Relaxed crystal structures

ThMoC2 (Pnma), relaxed in r2SCAN:
{"group": "Pnma", "cell": {"a": 5.881, "b": 3.495, "c": 11.065}, "sites": [["Th", "4c", 0.0841, 0.25, 0.1407], ["Mo", "4c", 0.4165, 0.25, 0.895], ["C", "4c", 0.1637, 0.25, 0.7513], ["C", "4c", 0.2129, 0.25, 0.4805]]}

Th3Al2C2 (I4/mmm), relaxed in r2SCAN:
{"group": "I4/mmm", "cell": {"a": 3.768, "c": 20.786}, "sites": [["Th", "2a", 0, 0, 0], ["Th", "4e", 0, 0, 0.187], ["Al", "4e", 0, 0, 0.4047], ["C", "4e", 0, 0, 0.3059]]}

Th3AlC3 (P4/mmm), relaxed in r2SCAN:
{"group": "P4/mmm", "cell": {"a": 3.816, "c": 9.148}, "sites": [["Th", "1a", 0, 0, 0], ["Th", "2h", 0.5, 0.5, 0.2857], ["Al", "1b", 0, 0, 0.5], ["C", "1c", 0.5, 0.5, 0], ["C", "2g", 0, 0, 0.2763]]}

Th3B2C3 (P2/m), relaxed in PBEsol:
{"group": "P2/m", "cell": {"a": 3.635, "b": 3.762, "c": 9.181, "beta": 100.25}, "sites": [["Th", "1a", 0, 0, 0], ["Th", "2n", 0.3654, 0.5, 0.6953], ["B", "2m", 0.1723, 0, 0.445], ["C", "1e", 0.5, 0.5, 0], ["C", "2m", 0.1236, 0, 0.2765]]}

ThMgC (P4/nmm), relaxed in r2SCAN:
{"group": "P4/nmm", "origin": 2, "cell": {"a": 3.806, "c": 8.446}, "sites": [["Th", "2c", 0.25, 0.25, 0.1495], ["Mg", "2c", 0.25, 0.25, 0.5925], ["C", "2c", 0.25, 0.25, 0.8627]]}
